Relaxed surfaces of Mn2V4C5 (C2/m)

Miller indices refer to the conventional cell with roughly a = 5.0 Å, b = 8.7 Å, c = 5.0 Å, beta = 109.5°. A slab's termination, or an adsorbate's site, needn't be the most stable one. Unless it was free, the lattice is the bulk crystal's, which may come from another functional.

A (131) slab (60 C, 24 Mn and 48 V atoms), relaxed in r2SCAN:
132
Lattice="8.315 0 0 4.1324 12.3675 0 0 0 25.1392" pbc="T T F"
C 4.217 0.726 7.312
C 8.283 0.695 7.282
C 6.283 6.91 7.312
C 10.349 6.879 7.282
C 2.086 2.749 7.365
Mn 8.414 2.728 7.442
C 4.195 4.817 7.355
C 8.256 4.803 7.369
C 4.152 8.933 7.365
Mn 10.48 8.911 7.442
C 6.262 11.001 7.355
C 10.322 10.987 7.369
V 6.3 0.537 7.526
V 2.041 0.729 7.451
Mn 4.053 2.706 7.459
V 2.169 4.827 7.532
V 6.163 5.023 7.528
V 8.366 6.721 7.526
V 4.107 6.913 7.451
Mn 6.119 8.89 7.459
V 4.235 11.011 7.532
V 8.23 11.207 7.528
V 8.275 4.734 9.374
V 10.341 10.918 9.374
C 6.261 0.61 9.476
Mn 8.278 0.614 9.474
Mn 4.24 0.652 9.492
C 4.168 2.678 9.47
C 8.332 2.69 9.504
V 2.021 2.813 9.503
V 4.208 4.628 9.476
C 2.095 4.76 9.471
C 6.239 4.754 9.46
Mn 6.306 6.836 9.492
C 8.327 6.794 9.476
Mn 10.344 6.798 9.474
C 6.234 8.861 9.47
C 10.398 8.874 9.504
V 4.087 8.997 9.503
V 6.275 10.812 9.476
C 4.161 10.944 9.471
C 8.305 10.937 9.46
V 6.329 2.691 9.609
V 8.395 8.874 9.609
V 4.111 2.618 11.408
V 6.177 8.801 11.408
C 8.336 0.533 11.514
V 8.407 2.475 11.529
C 2.103 2.61 11.548
Mn 2.198 4.693 11.516
C 4.174 4.68 11.544
Mn 6.152 4.673 11.534
C 10.402 6.716 11.514
V 10.473 8.659 11.529
C 4.17 8.794 11.548
Mn 4.265 10.876 11.516
C 6.24 10.864 11.544
Mn 8.218 10.857 11.534
C 4.184 0.563 11.553
V 6.188 0.696 11.55
C 6.254 2.641 11.563
C 6.25 6.746 11.553
V 8.254 6.88 11.55
C 8.32 8.825 11.563
V 2.185 0.566 11.688
V 4.251 6.749 11.688
V 8.263 0.478 13.452
V 10.33 6.661 13.452
V 4.26 0.347 13.589
C 2.113 0.511 13.626
C 6.264 0.481 13.586
Mn 2.001 2.534 13.624
C 8.34 2.547 13.595
Mn 6.363 2.554 13.605
C 2.096 4.617 13.591
C 6.261 4.586 13.576
V 4.107 4.752 13.61
V 6.326 6.531 13.589
C 4.179 6.694 13.626
C 8.331 6.664 13.586
Mn 4.067 8.718 13.624
Mn 8.429 8.738 13.605
C 10.406 8.731 13.595
C 4.162 10.8 13.591
C 8.327 10.77 13.576
V 6.173 10.936 13.61
V 8.404 4.609 13.731
V 10.47 10.793 13.731
V 6.186 4.536 15.53
V 8.252 10.72 15.53
Mn 6.208 0.391 15.648
V 2.179 4.414 15.636
C 4.183 4.537 15.636
Mn 8.274 6.575 15.648
V 4.245 10.598 15.636
C 6.249 10.721 15.636
Mn 2.171 0.429 15.665
C 4.187 0.433 15.663
C 2.105 2.467 15.669
C 6.275 2.473 15.679
V 8.306 2.599 15.664
C 8.347 4.549 15.669
Mn 4.237 6.613 15.665
C 6.254 6.617 15.663
C 4.171 8.65 15.669
C 8.341 8.657 15.679
V 10.372 8.783 15.664
C 10.413 10.733 15.669
V 4.24 2.493 15.765
V 6.306 8.677 15.765
V 4.148 0.506 17.613
V 6.351 2.204 17.611
V 2.03 2.399 17.607
V 6.214 6.69 17.613
V 8.417 8.387 17.611
V 4.096 8.583 17.607
V 8.407 0.314 17.688
Mn 4.101 4.499 17.697
Mn 8.461 4.521 17.68
V 10.474 6.498 17.688
Mn 6.167 10.683 17.697
Mn 10.527 10.705 17.68
C 6.232 0.317 17.827
C 4.259 2.424 17.77
C 8.319 2.41 17.785
C 2.114 4.478 17.774
C 8.298 6.501 17.827
C 6.325 8.607 17.77
C 10.385 8.593 17.785
C 4.18 10.662 17.774
C 2.165 0.348 17.857
C 4.231 6.532 17.857

A (10-1) slab (30 C, 12 Mn and 24 V atoms), relaxed in r2SCAN:
66
Lattice="5.9321 0 0 0 8.5895 0 0 0 25.1593" pbc="T T F"
C 4.458 0 7.254
C 1.481 2.747 7.294
C 4.441 2.873 7.337
C 4.441 5.717 7.337
C 1.481 5.843 7.294
Mn 0.017 4.295 7.353
Mn 2.952 4.295 7.44
V 3.076 1.523 7.486
V 5.833 1.569 7.542
V 5.833 7.02 7.542
V 3.076 7.067 7.486
Mn 4.439 0 9.359
V 1.568 2.812 9.428
V 1.568 5.778 9.428
C 2.97 1.417 9.462
C 5.92 1.451 9.457
C 2.962 4.295 9.482
C 5.92 7.139 9.457
C 2.97 7.172 9.462
Mn 1.488 0 9.552
V 4.361 2.81 9.568
V 4.361 5.779 9.568
C 1.476 0 11.53
V 0.077 1.54 11.47
C 1.477 2.886 11.54
Mn 2.946 4.295 11.461
C 1.477 5.703 11.54
V 0.077 7.05 11.47
V 2.874 1.535 11.601
C 4.441 2.854 11.553
Mn 0.008 4.295 11.649
C 4.441 5.735 11.553
V 2.874 7.054 11.601
Mn 1.457 0 13.51
C 2.956 1.44 13.606
C 5.921 1.409 13.619
V 4.523 2.759 13.559
C 5.921 4.295 13.629
V 4.523 5.83 13.559
C 2.956 7.149 13.606
C 5.921 7.181 13.619
Mn 4.452 0 13.698
V 1.389 2.755 13.689
V 1.389 5.834 13.689
V 3.037 1.484 15.591
Mn 5.91 4.295 15.607
V 3.037 7.105 15.591
C 4.435 0 15.677
V 5.83 1.483 15.731
C 1.477 2.844 15.702
C 4.427 2.878 15.697
C 1.477 5.745 15.702
C 4.427 5.712 15.697
V 5.83 7.107 15.731
Mn 2.958 4.295 15.801
V 1.565 2.726 17.617
V 1.565 5.864 17.617
Mn 4.445 0 17.719
V 4.322 2.772 17.673
V 4.322 5.817 17.673
Mn 1.448 0 17.806
C 2.956 1.422 17.822
C 2.956 7.167 17.822
C 5.917 1.548 17.866
C 2.939 4.295 17.905
C 5.917 7.042 17.866
